Relaxed structures: Pmmn Cu3Sn(021) on P63/mmc Li3As(0001)

2 cells of Cu3Sn(021) on 6 of Li3As(0001), with [100] along [11-20]; the film is strained by +2.9% and +1.5% in the plane and −2.4% along its normal. The learned potential PET-MAD placed the film on the substrate, for up to three pairs of terminations. DFT then relaxed up to 6 Å on each side of the interface, with the rest of the substrate held and the rest of the film rigid, and the same atoms of each slab alone.

The interface (36 As, 60 Cu, 108 Li and 20 Sn atoms), relaxed in r2SCAN+rVV10:
224
Lattice="4.3449 0 0 0 22.577 0 0 0 48" pbc="T T F"
Li 2.174 1.254 7.308
Li 0.002 5.017 7.308
Li 2.174 8.78 7.308
Li 0.002 12.543 7.308
Li 2.174 16.306 7.308
Li 0.002 20.068 7.308
As 0 2.508 8.454
As 2.173 6.271 8.454
As 0 10.034 8.454
As 2.173 13.797 8.454
As 0 17.56 8.454
As 2.173 21.322 8.454
Li 4.344 -0.001 8.57
Li 2.172 3.762 8.57
Li 4.344 7.525 8.57
Li 2.172 11.287 8.57
Li 4.344 15.05 8.57
Li 2.172 18.813 8.57
Li 2.169 1.252 9.798
Li 4.342 5.015 9.798
Li 2.169 8.778 9.798
Li 4.342 12.541 9.798
Li 2.169 16.303 9.798
Li 4.342 20.066 9.798
Li 4.341 2.509 11.06
Li 2.169 6.271 11.06
Li 4.341 10.034 11.06
Li 2.169 13.797 11.06
Li 4.341 17.56 11.06
Li 2.169 21.323 11.06
Li 0 0 12.338
As 2.172 1.254 12.338
Li 2.172 3.763 12.338
As 0 5.017 12.338
Li 0 7.526 12.338
As 2.172 8.78 12.338
Li 2.172 11.289 12.338
As 0 12.543 12.338
Li 0 15.051 12.338
As 2.172 16.306 12.338
Li 2.172 18.814 12.338
As 0 20.069 12.338
Li 0 2.509 13.623
Li 2.172 6.271 13.623
Li 0 10.034 13.623
Li 2.172 13.797 13.623
Li 0 17.56 13.623
Li 2.172 21.323 13.623
Li 2.172 1.254 14.928
Li 0 5.017 14.928
Li 2.172 8.78 14.928
Li 0 12.543 14.928
Li 2.172 16.306 14.928
Li 0 20.069 14.928
Li 0 0 16.212
As 0 2.509 16.212
Li 2.172 3.763 16.212
As 2.172 6.271 16.212
Li 0 7.526 16.212
As 0 10.034 16.212
Li 2.172 11.289 16.212
As 2.172 13.797 16.212
Li 0 15.051 16.212
As 0 17.56 16.212
Li 2.172 18.814 16.212
As 2.172 21.323 16.212
Li 2.172 1.254 17.497
Li 0 5.017 17.497
Li 2.172 8.78 17.497
Li 0 12.543 17.497
Li 2.172 16.306 17.497
Li 0 20.069 17.497
Li 0 2.509 18.802
Li 2.172 6.271 18.802
Li 0 10.034 18.802
Li 2.172 13.797 18.802
Li 0 17.56 18.802
Li 2.172 21.323 18.802
Li 0 0 20.087
As 2.172 1.254 20.087
Li 2.172 3.763 20.087
As 0 5.017 20.087
Li 0 7.526 20.087
As 2.172 8.78 20.087
Li 2.172 11.289 20.087
As 0 12.543 20.087
Li 0 15.051 20.087
As 2.172 16.306 20.087
Li 2.172 18.814 20.087
As 0 20.069 20.087
Li 0 2.509 21.371
Li 2.172 6.271 21.371
Li 0 10.034 21.371
Li 2.172 13.797 21.371
Li 0 17.56 21.371
Li 2.172 21.323 21.371
Li 2.172 1.254 22.676
Li 0 5.017 22.676
Li 2.172 8.78 22.676
Li 0 12.543 22.676
Li 2.172 16.306 22.676
Li 0 20.069 22.676
Li 0 0 23.96
As 0 2.509 23.96
Li 2.172 3.763 23.96
As 2.172 6.271 23.96
Li 0 7.526 23.96
As 0 10.034 23.96
Li 2.172 11.289 23.96
As 2.172 13.797 23.96
Li 0 15.051 23.96
As 0 17.56 23.96
Li 2.172 18.814 23.96
As 2.172 21.323 23.96
Li 4.32 5.022 25.205
Li 2.138 8.798 25.168
Li 2.199 16.31 25.207
Li 0.025 20.09 25.158
Li 2.207 1.245 25.254
Li 4.295 12.525 25.254
Li 0.003 2.524 26.54
Li 2.166 6.329 26.547
Li 2.151 13.813 26.534
Li 4.224 10.002 26.573
Li 0.007 17.615 26.559
Li 2.277 21.316 26.575
As 0.122 20.097 27.647
As 2.042 8.803 27.675
Li 2.209 3.786 27.797
As 4.311 5.022 27.776
Li 4.278 15.073 27.823
As 2.179 16.307 27.794
As 2.356 1.274 27.91
As 4.108 12.558 27.905
Li 0.136 0.003 28.09
Li 1.994 11.281 28.072
Li 2.351 18.871 28.217
Li 4.157 7.57 28.3
Li 1.776 13.771 29.044
Li 0.328 2.534 29.051
Li 1.785 6.264 29.12
Li 4.232 10.181 29.213
Li 0.404 17.599 29.173
Li 2.242 21.482 29.246
Cu 4.298 20.186 29.935
Cu 2.18 8.893 29.975
Cu 2.773 1.46 30.484
Cu 3.629 12.744 30.483
Sn 3.101 4.242 30.723
Sn 3.244 15.564 30.686
Cu 3.123 6.891 31.132
Cu 3.223 18.212 31.099
Sn 1.366 11.23 31.34
Sn 0.672 22.507 31.338
Cu 1.217 14.001 31.548
Cu 0.798 2.678 31.568
Cu 0.959 5.624 31.627
Cu 1.043 16.906 31.635
Cu 0.866 8.083 31.692
Cu 1.12 19.356 31.731
Cu 3.35 13.771 32.836
Cu 3.006 2.477 32.855
Cu 2.995 0.008 33.043
Cu 3.37 11.303 33.047
Sn 3.116 8.579 33.082
Sn 3.226 19.856 33.096
Cu 3.183 16.887 33.233
Cu 3.166 5.587 33.252
Cu 0.876 1.276 33.766
Sn 0.986 4.1 33.787
Cu 1.039 10.027 33.811
Cu 1.135 12.575 33.753
Sn 1.019 15.388 33.788
Cu 0.966 21.311 33.808
Cu 0.991 6.889 33.883
Cu 1.011 18.161 33.901
Sn 3.131 1.407 35.392
Cu 3.172 6.943 35.354
Cu 3.184 9.932 35.424
Sn 3.218 12.698 35.388
Cu 3.176 18.224 35.358
Cu 3.164 21.222 35.426
Cu 3.176 4.265 35.46
Cu 3.173 15.556 35.451
Cu 1.001 2.966 36.128
Cu 1.003 5.603 36.113
Sn 1.001 8.431 36.087
Cu 1.002 11.205 36.114
Cu 1.001 14.255 36.128
Cu 1.003 16.891 36.113
Sn 1.001 19.72 36.087
Cu 1.002 22.494 36.114
Cu 3.17 2.925 37.662
Sn 3.175 5.66 37.742
Cu 3.174 11.081 37.681
Cu 3.17 14.214 37.662
Sn 3.175 16.949 37.742
Cu 3.174 22.369 37.681
Cu 3.173 8.528 37.753
Cu 3.173 19.817 37.753
Sn 0.999 1.407 38.287
Cu 1 4.221 38.329
Sn 0.999 12.695 38.287
Cu 1 15.51 38.329
Cu 1.001 7.104 38.388
Cu 1.001 9.852 38.351
Cu 1.001 18.393 38.388
Cu 1.001 21.141 38.351
Cu 3.171 1.476 39.962
Cu 3.17 4.071 39.971
Cu 3.169 7.159 39.976
Cu 3.171 12.764 39.962
Cu 3.17 15.359 39.971
Cu 3.169 18.448 39.976
Sn 3.169 9.911 40.283
Sn 3.169 21.2 40.283
Cu 0.997 8.426 40.426
Cu 0.996 19.715 40.426
Cu 0.997 0.106 40.512
Cu 0.998 2.833 40.453
Cu 0.997 11.394 40.512
Cu 0.998 14.121 40.453
Sn 0.994 5.608 40.76
Sn 0.994 16.896 40.76

The strained slab of Pmmn Cu3Sn(021) alone (60 Cu and 20 Sn atoms), relaxed in r2SCAN+rVV10:
80
Lattice="4.3449 0 0 0 22.577 0 0 0 23.04" pbc="T T F"
Sn 3.161 4.27 6.525
Sn 3.161 15.559 6.525
Cu 3.161 9.729 6.732
Cu 3.16 21.016 6.732
Cu 3.159 1.415 6.844
Cu 3.16 7.037 6.82
Cu 3.161 12.705 6.844
Cu 3.16 18.326 6.821
Sn 0.989 11.219 6.999
Sn 0.988 22.507 6.999
Cu 0.988 2.675 7.308
Cu 0.988 5.808 7.316
Cu 0.989 8.4 7.298
Cu 0.989 13.964 7.308
Cu 0.988 17.096 7.316
Cu 0.989 19.688 7.299
Cu 3.164 2.743 8.866
Cu 3.163 11.272 8.916
Cu 3.163 14.032 8.866
Cu 3.164 22.561 8.916
Cu 3.164 5.636 8.964
Sn 3.163 8.467 8.974
Cu 3.163 16.924 8.965
Sn 3.163 19.755 8.974
Cu 0.992 1.313 9.532
Sn 0.992 4.203 9.502
Cu 0.992 12.602 9.532
Sn 0.991 15.492 9.502
Cu 0.992 6.949 9.574
Cu 0.991 10.049 9.581
Cu 0.992 18.237 9.574
Cu 0.992 21.337 9.581
Cu 3.166 6.887 11.138
Cu 3.166 18.176 11.138
Sn 3.165 1.393 11.19
Cu 3.165 4.242 11.218
Cu 3.166 9.933 11.216
Sn 3.165 12.681 11.19
Cu 3.165 15.531 11.218
Cu 3.166 21.222 11.216
Sn 0.993 8.428 11.845
Sn 0.993 19.717 11.845
Cu 0.992 2.964 11.885
Cu 0.995 5.6 11.871
Cu 0.994 11.203 11.872
Cu 0.992 14.252 11.885
Cu 0.995 16.889 11.871
Cu 0.994 22.491 11.872
Cu 3.162 2.923 13.42
Cu 3.166 11.078 13.438
Cu 3.162 14.211 13.42
Cu 3.166 22.367 13.438
Sn 3.167 5.658 13.5
Cu 3.165 8.526 13.511
Sn 3.167 16.946 13.5
Cu 3.165 19.814 13.511
Sn 0.991 1.405 14.045
Sn 0.991 12.693 14.045
Cu 0.992 4.219 14.087
Cu 0.993 7.102 14.146
Cu 0.993 9.85 14.109
Cu 0.992 15.507 14.087
Cu 0.993 18.39 14.146
Cu 0.993 21.138 14.109
Cu 3.163 1.473 15.72
Cu 3.162 4.068 15.729
Cu 3.161 7.157 15.734
Cu 3.163 12.761 15.72
Cu 3.162 15.357 15.729
Cu 3.161 18.445 15.734
Sn 3.161 9.909 16.041
Sn 3.161 21.197 16.041
Cu 0.99 2.83 16.211
Cu 0.988 8.424 16.184
Cu 0.99 14.119 16.211
Cu 0.988 19.712 16.184
Cu 0.989 0.103 16.27
Cu 0.989 11.392 16.27
Sn 0.985 5.605 16.518
Sn 0.985 16.894 16.518
